Relaxed structures from a DFT study of Ga in place of Al at the 180° domain wall on (21-30) in wurtzite AlN

They can include metastable forms and reference structures, such as a clean host or a free molecule. Learned potentials proposed many of the starting structures, and made any amorphous part.

The defect with the wall at one place (Al161GaN162), relaxed in r2SCAN+rVV10:
324
Lattice="14.9181 0 0 0 8.2116 0 -0.0002 2.931 27.5021" pbc="T T T"
N 2.644 0.24 0.375
N 7.617 0.24 0.376
N 12.589 0.24 0.375
Al 4.558 0.252 0.381
Al 9.531 0.252 0.381
Al 14.504 0.252 0.381
N 0.157 1.984 0.715
Al 2.072 1.971 0.717
N 5.129 1.984 0.715
Al 7.045 1.971 0.718
N 10.102 1.984 0.715
Al 12.017 1.971 0.717
N 2.64 5.527 1.397
Al 4.56 5.529 1.405
N 7.612 5.526 1.397
Al 9.533 5.529 1.406
N 12.585 5.526 1.397
Al 14.505 5.529 1.405
N 0.17 7.279 1.712
Al 2.057 7.272 1.703
N 5.143 7.279 1.712
Al 7.029 7.272 1.703
N 10.115 7.279 1.712
Al 12.002 7.272 1.703
N 2.654 2.59 2.389
Al 4.544 2.588 2.385
N 7.626 2.59 2.39
Al 9.517 2.588 2.385
N 12.599 2.59 2.389
Al 14.49 2.588 2.384
N 0.168 4.341 2.729
Al 2.06 4.346 2.723
N 5.141 4.341 2.729
Al 7.032 4.346 2.723
N 10.113 4.341 2.73
Al 12.005 4.346 2.723
N 2.649 7.866 3.401
Al 4.546 7.868 3.407
N 7.622 7.866 3.402
Al 9.518 7.868 3.407
N 12.595 7.866 3.402
Al 14.491 7.868 3.406
N 0.163 1.415 3.742
Al 2.061 1.412 3.743
N 5.136 1.415 3.742
Al 7.034 1.412 3.744
N 10.109 1.415 3.743
Al 12.007 1.412 3.743
N 2.65 4.93 4.42
Al 4.546 4.93 4.423
N 7.622 4.93 4.42
Al 9.519 4.93 4.423
N 12.595 4.93 4.42
Al 14.492 4.931 4.422
N 0.163 6.691 4.756
Al 2.062 6.691 4.755
N 5.136 6.691 4.756
Al 7.035 6.691 4.755
N 10.109 6.691 4.757
Al 12.008 6.691 4.755
N 2.65 1.999 5.435
Al 4.548 1.999 5.436
N 7.623 1.999 5.436
Al 9.52 1.999 5.436
N 12.595 1.999 5.436
Al 14.493 1.999 5.435
N 0.164 3.758 5.773
Al 2.062 3.759 5.774
N 5.137 3.758 5.775
Al 7.034 3.759 5.774
N 10.109 3.758 5.775
Al 12.007 3.759 5.774
N 2.65 7.277 6.45
Al 4.548 7.277 6.451
N 7.622 7.277 6.45
Al 9.52 7.277 6.451
N 12.595 7.277 6.45
Al 14.493 7.277 6.45
N 0.163 0.825 6.788
Al 2.061 0.825 6.789
N 5.136 0.825 6.789
Al 7.034 0.825 6.789
N 10.109 0.825 6.79
Al 12.007 0.825 6.789
N 2.65 4.345 7.466
Al 4.548 4.345 7.468
N 7.623 4.345 7.468
Al 9.52 4.344 7.468
N 12.595 4.345 7.467
Al 14.493 4.345 7.464
N 0.163 6.103 7.804
Al 2.062 6.104 7.805
N 5.136 6.104 7.805
Al 7.034 6.104 7.805
N 10.109 6.104 7.806
Al 12.007 6.104 7.805
N 2.649 1.412 8.482
Al 4.547 1.412 8.483
N 7.623 1.412 8.482
Al 9.52 1.412 8.483
N 12.595 1.412 8.483
Al 14.494 1.412 8.481
N 0.164 3.172 8.816
Al 2.062 3.172 8.821
N 5.137 3.171 8.821
Al 7.033 3.171 8.821
N 10.108 3.171 8.822
Al 12.006 3.172 8.821
N 2.65 6.69 9.498
Al 4.548 6.691 9.499
N 7.623 6.691 9.499
Al 9.52 6.69 9.499
N 12.595 6.689 9.499
Al 14.493 6.689 9.497
N 0.164 8.447 9.833
Al 2.062 8.45 9.836
N 5.136 8.45 9.836
Al 7.033 8.45 9.836
N 10.108 8.45 9.837
Al 12.006 8.449 9.836
N 2.654 3.76 10.512
Al 4.551 3.759 10.514
N 7.62 3.759 10.514
Al 9.516 3.759 10.514
N 12.594 3.758 10.516
Al 14.492 3.761 10.506
N 0.163 5.518 10.855
Al 2.063 5.518 10.854
N 5.137 5.519 10.854
Al 7.033 5.518 10.854
N 10.107 5.518 10.855
Al 12.005 5.517 10.855
N 2.655 9.034 11.529
Al 4.551 9.035 11.53
N 7.62 9.036 11.529
Al 9.516 9.035 11.53
N 12.594 9.037 11.53
Al 14.492 9.032 11.524
N 0.18 2.572 11.827
Al 2.071 2.583 11.866
N 5.136 2.584 11.87
Al 7.034 2.584 11.87
N 10.099 2.583 11.866
Al 11.993 2.582 11.862
N 2.654 6.106 12.547
Al 4.551 6.104 12.549
N 7.62 6.104 12.549
Al 9.517 6.105 12.55
N 12.593 6.105 12.55
Al 14.493 6.112 12.547
N 0.164 7.871 12.885
Al 2.062 7.866 12.883
N 5.137 7.865 12.886
Al 7.032 7.864 12.883
N 10.106 7.866 12.886
Al 12.003 7.866 12.883
N 2.649 3.168 13.564
Al 4.548 3.171 13.563
N 7.621 3.168 13.564
Al 9.519 3.171 13.563
N 12.536 3.168 13.564
Ga 14.485 3.171 13.563
Al 2.07 4.931 13.901
N 5.135 4.929 13.905
Al 7.032 4.926 13.9
N 10.098 4.933 13.906
Al 11.991 4.934 13.901
N 0.179 4.973 13.914
N 2.659 8.45 14.578
Al 4.549 8.447 14.584
Al 9.514 8.447 14.584
Al 14.491 8.441 14.587
N 7.624 8.452 14.577
N 12.598 8.453 14.578
Al 2.068 1.993 14.926
N 5.14 1.994 14.918
Al 7.03 1.995 14.922
N 10.103 1.991 14.921
Al 11.99 1.99 14.929
N 0.184 1.965 14.952
N 2.661 5.517 15.599
Al 4.546 5.523 15.606
N 7.626 5.515 15.596
Al 9.512 5.523 15.606
N 12.6 5.514 15.595
Al 14.487 5.526 15.613
N 0.153 7.268 15.917
Al 2.075 7.265 15.904
N 5.127 7.269 15.912
Al 7.046 7.265 15.903
N 10.097 7.268 15.911
Al 12.017 7.265 15.903
N 2.649 2.6 16.596
Al 4.562 2.612 16.592
N 7.612 2.598 16.594
Al 9.526 2.612 16.592
N 12.587 2.597 16.593
Al 14.503 2.61 16.601
N 0.158 4.341 16.934
Al 2.074 4.331 16.927
N 5.132 4.344 16.934
Al 7.044 4.331 16.928
N 10.1 4.342 16.933
Al 12.015 4.329 16.926
Al 0.259 7.878 17.692
N 2.173 7.866 17.684
Al 5.231 7.876 17.69
N 7.145 7.864 17.684
Al 10.201 7.876 17.689
N 12.115 7.863 17.683
Al 2.747 9.596 18.027
N 4.662 9.608 18.025
Al 7.715 9.595 18.027
N 9.63 9.608 18.025
Al 12.687 9.594 18.028
N 14.601 9.607 18.031
Al 0.256 4.942 18.715
N 2.176 4.94 18.706
Al 5.229 4.942 18.714
N 7.149 4.939 18.706
Al 10.2 4.942 18.714
N 12.12 4.938 18.704
Al 2.759 6.686 19.012
N 4.646 6.692 19.021
Al 7.731 6.685 19.012
N 9.618 6.691 19.021
Al 12.704 6.684 19.011
N 14.591 6.691 19.021
Al 0.272 10.212 19.698
N 2.162 10.214 19.7
Al 5.245 10.212 19.695
N 7.135 10.213 19.7
Al 10.215 10.212 19.695
N 12.106 10.213 19.7
Al 2.756 3.759 20.031
N 4.648 3.754 20.038
Al 7.729 3.759 20.031
N 9.62 3.754 20.038
Al 12.701 3.758 20.03
N 14.593 3.754 20.038
Al 0.269 7.281 20.716
N 2.166 7.279 20.711
Al 5.242 7.281 20.716
N 7.139 7.278 20.711
Al 10.215 7.28 20.716
N 12.112 7.278 20.71
Al 2.755 9.036 21.053
N 4.652 9.039 21.053
Al 7.727 9.036 21.054
N 9.625 9.039 21.053
Al 12.7 9.036 21.053
N 14.598 9.039 21.054
Al 0.269 4.343 21.732
N 2.166 4.343 21.728
Al 5.242 4.342 21.732
N 7.138 4.343 21.728
Al 10.214 4.342 21.732
N 12.111 4.342 21.728
Al 2.753 6.103 22.064
N 4.652 6.103 22.065
Al 7.726 6.103 22.064
N 9.625 6.102 22.065
Al 12.698 6.103 22.064
N 14.597 6.103 22.065
Al 0.267 9.622 22.748
N 2.166 9.623 22.747
Al 5.239 9.623 22.748
N 7.138 9.623 22.747
Al 10.212 9.622 22.748
N 12.111 9.623 22.747
Al 2.755 3.172 23.08
N 4.652 3.171 23.084
Al 7.728 3.172 23.08
N 9.624 3.171 23.084
Al 12.7 3.172 23.08
N 14.597 3.172 23.084
Al 0.268 6.689 23.759
N 2.166 6.687 23.759
Al 5.241 6.689 23.758
N 7.139 6.687 23.759
Al 10.213 6.689 23.758
N 12.111 6.687 23.759
Al 2.756 8.445 24.096
N 4.653 8.447 24.101
Al 7.729 8.445 24.096
N 9.625 8.447 24.101
Al 12.701 8.445 24.096
N 14.598 8.447 24.101
Al 0.27 3.755 24.78
N 2.161 3.76 24.774
Al 5.242 3.755 24.78
N 7.134 3.76 24.774
Al 10.215 3.755 24.78
N 12.107 3.76 24.774
Al 2.757 5.514 25.117
N 4.648 5.512 25.113
Al 7.73 5.514 25.117
N 9.621 5.512 25.113
Al 12.703 5.514 25.117
N 14.594 5.512 25.113
Al 0.272 9.04 25.8
N 2.159 9.034 25.791
Al 5.245 9.04 25.8
N 7.132 9.034 25.791
Al 10.218 9.04 25.8
N 12.104 9.034 25.791
Al 2.742 10.784 26.097
N 4.662 10.786 26.105
Al 7.715 10.784 26.097
N 9.635 10.786 26.106
Al 12.687 10.784 26.097
N 14.607 10.786 26.105
Al 0.257 6.131 26.784
N 2.173 6.117 26.787
Al 5.23 6.131 26.784
N 7.145 6.117 26.787
Al 10.203 6.13 26.785
N 12.118 6.117 26.787
Al 2.744 7.849 27.122
Al 7.716 7.849 27.122
Al 12.689 7.849 27.121
N 4.658 7.861 27.127
N 9.631 7.861 27.128
N 14.603 7.861 27.127
